Relaxed surfaces of BaLa17Sc6O36 (P1)

Miller indices refer to the conventional cell with roughly a = 10.0 Å, b = 10.0 Å, c = 11.4 Å, alpha = 90.0°, beta = 90.0°, gamma = 120.0°. A slab's termination, or an adsorbate's site, needn't be the most stable one. Unless it was free, the lattice is the bulk crystal's, which may come from another functional.

A (001) slab (1 Ba, 17 La, 36 O and 6 Sc atoms, net moment 1 μB), relaxed in r2SCAN with the first 20 atoms held:
60
Lattice="10.0245 0 0 5.0045 8.6797 0 0 0 26.4523" pbc="T T F"
O 8.86 4.299 11.742
O 11.89 5.532 11.703
O 9.312 7.545 11.74
O 8.35 0.227 12.182
O 1.048 1.332 12.186
O 5.66 7.113 12.206
La 2.527 3.249 12.338
La 5.945 0.572 12.392
La 6.559 4.858 12.402
Sc 10.03 5.785 12.809
La 9.108 2.296 13.239
La 13.503 6.71 13.228
La 7.485 8.336 13.246
O 3.945 1.574 13.358
O 6.701 2.652 13.42
O 4.349 4.455 13.354
O 10.736 4.031 13.881
O 8.167 6.066 13.891
O 11.212 7.258 13.888
Sc 4.984 2.889 14.69
O 3.884 1.383 8.122
O 6.9 2.666 8.139
O 4.288 4.639 8.116
O 10.776 3.994 8.515
O 8.103 6.034 8.55
O 11.2 7.347 8.543
La 1.732 1.964 8.612
La 7.461 0.525 8.666
La 5.857 6.196 8.653
Sc 5.013 2.898 9.057
La 12.394 5.477 9.325
La 8.58 3.896 9.361
La 9.107 8.003 9.356
O 9.436 1.561 9.567
O 13.996 7.382 9.56
O 6.662 8.429 9.555
O 3.102 3.122 10.132
O 5.767 1.144 10.186
O 6.156 4.432 10.184
Sc 0.015 0 10.831
O 9.382 1.769 15.541
O 13.868 7.121 15.507
O 7.075 8.414 15.586
O 6.006 4.322 15.998
O 5.512 1.292 16.053
O 3.313 3.175 16.104
La 10.971 3.444 16.146
La 11.6 7.872 16.13
La 7.548 6.11 16.151
Sc 10.023 0.037 16.712
La 3.325 0.949 17.031
La 4.176 5.408 16.964
Ba 7.533 2.459 17.274
O 9.073 4.581 17.514
O 11.742 5.617 17.452
O 5.789 6.881 17.531
O 9.451 7.438 17.537
O 8.19 0.089 17.575
O 1.195 1.538 17.582
Sc 10.117 5.881 18.391

A (001) slab (1 Ba, 17 La, 36 O and 6 Sc atoms, net moment 1 μB), relaxed in r2SCAN with the first 20 atoms held:
60
Lattice="10.0245 0 0 5.0045 8.6797 0 0 0 26.4809" pbc="T T F"
Sc 10.052 5.81 11.762
O 3.865 1.407 12.61
O 4.342 4.651 12.59
O 6.898 2.615 12.77
O 10.674 4.216 13.054
O 8.353 6.012 13.052
O 11.082 7.136 13.09
La 7.573 0.359 13.242
La 1.551 1.967 13.23
La 5.958 6.36 13.238
Sc 5.037 2.891 13.714
La 8.499 3.831 14.138
La 12.511 5.439 14.098
La 9.1 8.104 14.121
O 9.411 1.575 14.285
O 14.005 7.344 14.278
O 6.702 8.445 14.277
O 3.12 3.174 14.741
O 5.695 1.114 14.8
O 6.182 4.416 14.796
Sc 4.948 2.908 8.021
O 5.554 1.302 8.844
O 9.484 1.71 8.808
O 5.952 4.319 8.803
O 13.88 7.159 8.883
O 6.993 8.395 8.936
O 3.314 3.137 8.986
La 7.514 6.271 9.428
La 10.875 3.314 9.473
La 11.781 7.781 9.472
Sc 0.037 0.006 9.716
La 3.516 0.888 10.33
Ba 7.477 2.623 10.328
O 9.083 4.612 10.262
La 4.065 5.24 10.308
O 11.762 5.587 10.382
O 9.459 7.419 10.39
O 8.149 0.155 10.922
O 1.249 1.562 10.907
O 5.835 6.758 10.882
Sc 0.017 0.003 15.646
O 8.884 4.247 16.35
O 11.919 5.565 16.307
O 9.258 7.528 16.33
O 8.388 0.258 16.91
O 1.054 1.297 16.923
O 5.62 7.13 16.927
La 2.64 3.206 17.13
La 5.933 0.68 17.157
La 6.473 4.788 17.165
Sc 10.027 5.784 17.45
La 13.309 6.714 17.827
La 9.196 2.471 17.86
O 4.256 4.685 17.944
La 7.578 8.164 17.853
O 3.835 1.346 17.95
O 6.954 2.641 17.97
O 10.772 4.039 18.371
O 8.15 6.025 18.389
O 11.174 7.29 18.372

A (-111) slab (2 Ba, 34 La, 72 O and 12 Sc atoms, net moment 2 μB), relaxed in r2SCAN with the first 45 atoms held:
120
Lattice="10.0269 0 0 -5.0104 14.382 0 0 0 28.8175" pbc="T T F"
O 5.613 4.124 11.93
O 0.644 9.061 12.009
O -4.406 13.83 12.068
O 6.198 7.762 12.791
O 1.229 2.817 12.858
La 3.489 3.652 12.942
La -1.538 8.468 12.941
O 1.154 12.399 12.92
O 6.885 0.81 13.005
O 1.921 5.59 12.981
O -3.132 10.463 12.999
La 3.461 13.25 12.993
Sc 0.027 4.561 13.427
Sc 5.027 9.404 13.398
Sc 0.003 14.175 13.439
La 1.53 0.7 13.914
O 8.315 3.433 13.859
Ba 6.536 5.488 13.907
O 3.156 8.338 13.852
La 1.545 10.272 13.911
O -1.88 13.166 13.875
O 3.837 1.543 13.962
O -1.021 6.365 13.972
O 3.823 11.137 13.99
O -0.64 9.7 14.827
O 9.39 0.095 14.872
O 4.226 4.793 14.965
La 7.572 1.669 15.21
La 2.52 6.449 15.185
La -2.47 11.264 15.188
O 5.714 0 15.483
O 0.72 4.752 15.503
O 5.725 9.581 15.465
O 1.676 1.19 16.291
O 1.684 10.764 16.297
La 4.078 1.557 16.452
O 6.693 5.964 16.486
La -0.94 6.304 16.472
La 4.082 11.113 16.467
O 6.058 2.962 16.623
O 1.043 7.725 16.586
O -3.966 12.536 16.616
Sc 0.002 0 16.899
Sc 4.993 4.8 16.949
Sc -0.008 9.577 16.869
O 4.06 13.762 8.184
La 7.578 0.912 8.314
O 3.85 3.744 8.387
O -1.192 8.57 8.438
La -2.552 10.587 8.437
La 2.48 5.7 8.457
O 0.669 4.503 8.712
O 5.704 9.335 8.707
O 0.704 14.074 8.718
O 1.662 10.37 9.446
O 6.719 5.589 9.491
O 1.742 0.732 9.61
La 4.043 1.14 9.553
La -1.012 5.919 9.602
La 3.969 10.741 9.604
O 6.154 2.46 9.664
O 1.135 7.239 9.693
O -3.901 12.026 9.678
Sc 5.213 4.303 9.944
Sc 5.096 13.926 9.885
Sc 0.163 9.147 9.969
O 3.95 6.198 10.114
O -1.082 10.987 10.129
O 8.958 1.381 10.16
La 0.884 2.798 10.403
La 5.901 7.661 10.38
La 0.918 12.453 10.422
O 3.28 3.288 10.519
O -1.691 8.037 10.59
O 3.307 12.693 10.697
O -0.724 4.421 11.371
O 4.238 9.23 11.354
O -0.709 14.037 11.387
La 7.507 2.657 11.684
La 2.495 7.475 11.694
La -2.553 12.351 11.679
O -1.081 11.381 17.227
O 8.958 1.784 17.261
La 0.892 3.22 17.265
O 3.92 6.574 17.272
La 5.891 8.014 17.253
La 0.874 12.802 17.254
O -1.71 8.425 17.453
O 3.315 13.214 17.497
O 3.304 3.583 17.611
O -0.744 4.72 18.191
O 4.255 9.549 18.164
O -0.771 14.354 18.151
La 7.401 3.035 18.741
La -2.62 12.602 18.727
La 2.397 7.869 18.758
O 0.593 9.484 18.955
O -4.356 14.36 19.03
O 5.628 4.736 19.116
O 6.207 7.977 19.739
La -1.614 8.981 19.686
O 1.102 12.899 19.727
La 3.345 13.731 19.731
La 3.346 4.202 19.787
O -3.196 10.691 19.847
O 6.782 1.152 19.89
O 1.109 3.21 19.856
O 1.749 5.905 19.868
Sc 4.913 0.26 19.998
Sc -0.116 5.052 20.04
Sc 4.877 9.893 20.032
O 3.764 2.026 20.542
O -1.205 6.819 20.512
O 3.901 11.655 20.515
O 8.154 4.194 20.7
O 3.297 8.87 20.696
O -1.85 13.76 20.677
La 1.744 1.121 20.758
La 6.757 5.967 20.752
Ba 1.658 10.708 21.011

A (01-1) slab (2 Ba, 34 La, 72 O and 12 Sc atoms, net moment 1.7 μB), relaxed in r2SCAN with the first 51 atoms held:
120
Lattice="10.0191 0 0 5.0162 14.4044 0 0 0 30.2842" pbc="T T F"
O 3.286 3.377 12.79
O 8.36 7.989 12.821
O 13.346 12.753 12.802
La 10.943 2.823 13.012
La 5.96 7.673 12.986
La 10.951 12.423 12.986
O 8.933 1.37 13.124
O 8.979 10.998 13.141
O 4.005 6.273 13.151
Sc 5.045 4.404 13.405
Sc 10.03 9.159 13.423
Sc 4.99 13.951 13.421
O 6.181 2.652 13.717
O 11.067 7.304 13.691
O 6.06 12.114 13.705
Ba 4.071 1.091 13.833
La 9.096 5.89 13.836
La 4.084 10.69 13.856
O 6.703 5.612 14.016
O 11.706 10.34 14.021
O 1.531 0.768 14.091
O 10.722 4.334 14.822
O 5.729 9.162 14.807
O 10.825 13.851 14.909
La 7.546 1.235 15.123
La 2.552 5.997 15.092
La 7.558 10.824 15.117
O 4.392 4.447 15.452
O 9.393 9.249 15.462
O 14.373 14.038 15.471
O 8.868 5.895 16.322
La 1.551 0.25 16.428
La 6.572 5.033 16.38
O 3.123 7.891 16.393
La 11.57 9.837 16.406
O 3.839 10.683 16.362
O 8.162 12.709 16.443
O 3.856 1.059 16.544
O 8.168 3.103 16.451
Sc 10.035 4.137 16.873
Sc 5.016 8.893 16.863
Sc 10.03 13.731 16.91
O 6.896 0.373 17.346
O 1.887 5.151 17.301
La 8.49 8.015 17.348
O 6.888 9.938 17.312
La 13.477 12.836 17.348
O 1.182 2.384 17.412
La 3.498 3.224 17.366
O 6.228 7.147 17.369
O 11.206 11.95 17.454
O 5.85 9.604 8.073
La 2.719 6.422 8.228
La 7.494 10.999 8.231
O 11.283 4.587 8.401
O 9.396 9.874 8.647
O 4.426 5.192 8.66
O 3.086 8.344 9.445
O 8.034 13.139 9.396
La 6.629 5.488 9.525
La 11.571 10.271 9.52
La 1.687 0.749 9.583
O 8.159 3.674 9.617
O 8.887 6.331 9.709
O 13.793 11.181 9.71
O 3.767 1.431 9.8
Sc 5.012 9.415 9.875
Sc 9.882 4.585 10.059
Sc 9.922 14.125 10.198
O 11.969 5.674 10.304
La 3.481 3.713 10.446
La 8.519 8.435 10.448
O 6.899 10.408 10.395
O 11.15 12.359 10.435
O 6.729 0.589 10.539
O 6.211 7.617 10.515
La 13.401 13.265 10.533
O 1.217 2.704 10.591
O 5.69 4.308 11.329
O 5.646 13.926 11.278
O 10.737 9.136 11.377
La 7.448 2.603 11.616
La 12.539 7.528 11.75
La 7.416 12.22 11.717
O 9.23 13.743 11.975
O 9.345 4.339 12.068
O 4.26 9.158 12.054
O 5.653 13.314 18.209
O 10.709 8.486 18.25
O 5.603 4.111 18.377
La 7.438 2.202 18.727
La 2.482 6.966 18.667
La 7.501 11.758 18.74
O 9.288 4.046 18.912
O 4.378 8.574 18.905
O 9.356 13.527 19.107
O 3.286 2.674 19.639
La 5.942 6.905 19.649
O 9.105 0.98 19.761
O 8.312 7.565 19.772
O 9.183 10.508 19.752
La 10.998 11.972 19.816
O 13.339 12.413 19.789
La 0.886 2.447 19.877
Sc 5.086 13.63 20.104
Sc 10.132 8.751 20.162
O 3.89 5.797 20.277
O 5.884 2.015 20.462
Sc 5.074 3.889 20.514
O 6.007 11.846 20.634
O 1.684 0.353 20.713
La 3.952 0.825 20.705
La 9.041 5.436 20.695
O 11.037 6.913 20.711
O 11.64 9.961 20.812
Ba 4.11 10.236 20.808
O 6.71 5.121 20.895
O 10.717 4.097 21.605
La 2.511 5.27 22.082
O 3.932 3.677 22.165

A (101) slab (2 Ba, 34 La, 72 O and 12 Sc atoms, net moment 0.1 μB), relaxed in r2SCAN with the first 45 atoms held:
120
Lattice="10.0245 0 0 -5.0026 14.3926 0 0 0 28.7625" pbc="T T F"
Sc 5.038 3.921 11.897
Sc -0.021 8.697 11.883
Sc 5.065 13.539 11.881
O 4.11 11.688 12.045
O -1.06 6.841 12.129
O 3.996 2.078 12.175
La 5.974 0.656 12.333
La 0.941 5.466 12.345
La 5.985 10.225 12.324
O 8.369 0.297 12.498
O 3.345 5.091 12.494
O -1.665 9.917 12.488
O -0.697 3.917 13.313
O 4.49 8.57 13.327
O -0.645 13.501 13.306
La 2.502 0.786 13.587
La 7.5 5.595 13.59
Ba 2.494 10.4 13.58
O 5.676 4.028 13.939
O 0.543 8.674 13.917
O -4.337 13.609 13.932
O 6.198 0.726 14.824
O 1.203 5.457 14.837
O 6.216 10.264 14.828
O 1.881 2.673 14.897
La 3.494 4.6 14.876
La -1.496 9.429 14.897
La 3.512 14.241 14.893
O 6.975 7.478 14.957
O 1.911 12.416 15.038
Sc 0.021 3.707 15.362
Sc 5.071 8.488 15.361
Sc 0.05 13.336 15.387
O 8.183 4.74 15.79
La 1.574 7.589 15.817
La -3.436 12.393 15.833
O -1.867 14.326 15.781
O 8.876 1.961 15.903
La 6.575 2.824 15.855
O 3.884 6.715 15.885
O 3.229 9.462 15.916
O -1.122 11.561 15.906
O 4.365 3.341 16.751
O -0.569 8.246 16.771
O 4.424 12.998 16.781
La 8.303 0.286 8.031
O 6.846 8.105 8.044
La -1.757 9.854 8.026
O 1.85 3.327 8.097
La 3.246 5.105 8.059
O 1.904 12.923 8.083
O 6.254 1.162 8.295
O 1.219 5.976 8.345
O 6.253 10.754 8.331
Sc 0.114 4.184 8.781
Sc 5.127 8.967 8.762
Sc 0.152 13.766 8.768
O 3.29 0.266 8.941
O 8.252 5.03 8.865
O 3.269 9.856 8.883
O -1.096 11.959 8.92
O 8.904 2.359 8.994
O 3.88 7.166 8.968
La 6.669 3.324 9.07
La 1.653 8.183 9.119
La -3.312 12.94 9.066
O 4.369 3.903 9.728
O -0.7 8.63 9.676
O 4.418 13.542 9.696
La -2.401 6.93 10.034
La 2.635 2.17 10.079
La 2.67 11.751 10.065
O 0.757 3.868 10.625
O 5.789 8.633 10.593
O 0.804 13.447 10.609
O -3.221 12.39 11.245
O 6.736 2.751 11.264
O 1.718 7.532 11.274
O 1.007 10.414 11.253
O 1.096 0.937 11.504
O 6.097 5.674 11.484
La 9.159 2.356 11.592
La 4.154 7.135 11.594
La -0.841 11.939 11.561
La 2.526 1.786 17.146
La 2.587 11.466 17.129
La 7.615 6.608 17.198
O 0.752 3.559 17.344
O 5.829 8.305 17.396
O 0.706 13.204 17.422
O 6.703 2.332 18.132
O 1.738 7.149 18.146
O -3.307 11.851 18.106
La 4.133 6.774 18.375
La -0.906 11.634 18.419
La 9.118 1.995 18.472
O 1.069 0.554 18.633
O 6.08 5.319 18.573
O 1.133 10.194 18.648
Sc 4.899 3.495 18.798
Sc -0.05 8.339 18.828
Sc 4.952 13.123 18.944
O 3.872 1.63 19.059
La 1.042 5.034 19.125
O -0.961 6.5 19.13
La 6.072 9.845 19.129
O -1.671 9.527 19.207
O 3.925 11.207 19.158
O 3.302 14.302 19.246
La 5.988 0.305 19.265
O 3.362 4.711 19.3
O 4.327 8.456 20.048
O -0.495 3.599 20.071
O -0.724 13.281 20.105
O 6.193 2.751 20.323
La 2.576 9.75 20.381
La 2.452 0.146 20.506
O -4.024 13 20.638
Ba 7.58 4.956 20.656
O 0.937 8.295 20.766

A (1-10) slab (2 Ba, 34 La, 72 O and 12 Sc atoms, net moment 1.8 μB), relaxed in r2SCAN with the first 66 atoms held:
120
Lattice="10.0269 0 0 0.0085 11.4807 0 0 0 33.7737" pbc="T T F"
La 0.933 2.334 12.182
La 2.52 6.176 12.382
O 3.156 8.487 12.459
O 3.32 2.46 12.557
Sc 5.027 9.611 12.74
Sc 4.993 3.796 12.794
La 7.481 1.497 13.119
O 6.693 5.004 13.127
O 6.895 10.696 13.061
La 9.087 5.284 13.321
La 1.545 9.993 13.673
O 9.338 2.992 13.892
O 3.952 5.133 14.092
O 9.387 8.985 14.059
O 1.145 0.807 14.166
O 1.043 6.349 14.27
O 3.823 10.636 14.258
O 5.612 2.462 14.35
O 5.725 8.504 14.495
La 3.452 1.441 14.738
La 5.954 6.195 15.057
La 7.557 10.014 15.29
O 8.138 0.842 15.39
O 8.33 6.381 15.361
Sc 10.019 7.654 15.612
Sc 10.021 1.91 15.651
O 1.866 2.983 15.919
O 1.684 8.946 15.873
La 2.488 5.277 15.99
La 4.082 9.122 16.219
La 6.538 2.347 16.578
O 4.313 6.818 16.78
O 4.371 1.286 16.977
O 6.237 4.672 17.013
O 8.994 8.943 16.983
O 8.845 2.991 17.125
O 0.594 6.274 17.061
O 6.061 10.167 17.196
O 0.695 0.842 17.406
La 8.497 5.288 17.584
La 0.928 10.027 17.95
La 2.553 2.338 18.196
O 3.297 4.559 18.183
O 3.337 10.174 18.29
Sc 5.034 5.719 18.519
Sc 5.019 11.468 18.536
O 6.684 1.304 18.769
O 6.929 6.809 18.784
La 7.493 9.126 18.882
La 9.086 1.499 19.119
Ba 1.517 6.169 19.461
O 9.288 10.683 19.664
O 3.964 1.279 19.888
O 9.234 4.977 19.885
O 1.179 8.656 19.943
O 3.987 6.83 20.042
O 1.039 2.516 20.102
O 5.652 10.164 20.104
O 5.728 4.619 20.29
La 3.47 9.128 20.489
La 5.941 2.323 20.86
La 7.528 6.164 21.06
O 8.164 8.475 21.136
O 8.328 2.448 21.235
Sc 0.008 9.599 21.417
Sc 10.001 3.785 21.472
La 1.347 2.557 8.105
O 9.416 1.326 8.392
O 1.125 4.742 8.496
O 3.48 3.164 8.619
O 5.849 0.749 9.013
La 3.277 5.535 8.969
O 4.274 7.926 8.999
La 7.552 2.357 9.426
La 6.018 9.96 9.385
O 8.299 4.55 9.525
O 8.287 10.208 9.764
Sc 9.812 0.067 9.965
O 1.645 1.225 10.006
Sc 9.992 5.538 10.037
O 1.747 6.844 10.185
La 2.639 9.043 10.238
La 4.121 1.58 10.361
Ba 6.474 6.11 10.634
O 4.322 10.626 10.926
O 4.139 5.027 11.095
O 8.942 1.376 11.189
O 8.911 6.753 11.345
O 6.246 8.612 11.324
O 0.694 10.143 11.294
O 6.08 2.608 11.385
O 0.72 4.573 11.631
La 8.511 9.04 11.829
O 1.668 4.984 21.84
La 2.402 1.528 21.898
La 4.026 5.277 21.914
O 1.847 10.675 21.871
La 6.592 10.014 22.316
O 4.336 2.962 22.586
O 6.283 0.844 22.774
O 8.909 5.017 22.828
O 4.396 9.048 22.839
O 0.555 2.424 22.969
O 6.042 6.133 23
O 8.831 10.67 22.976
O 0.615 8.396 23.132
La 8.572 1.514 23.412
La 0.972 6.176 23.725
O 3.316 6.57 23.896
O 3.52 0.626 24.039
Sc 5.123 1.845 24.011
La 2.482 10.048 23.986
Sc 5.092 7.506 24.097
O 6.772 8.763 24.356
O 6.836 2.837 24.651
La 7.479 5.162 24.689
La 9.024 8.934 24.841
O 9.228 6.632 25.192
O 0.724 10.053 25.594
O 5.882 6.691 25.82
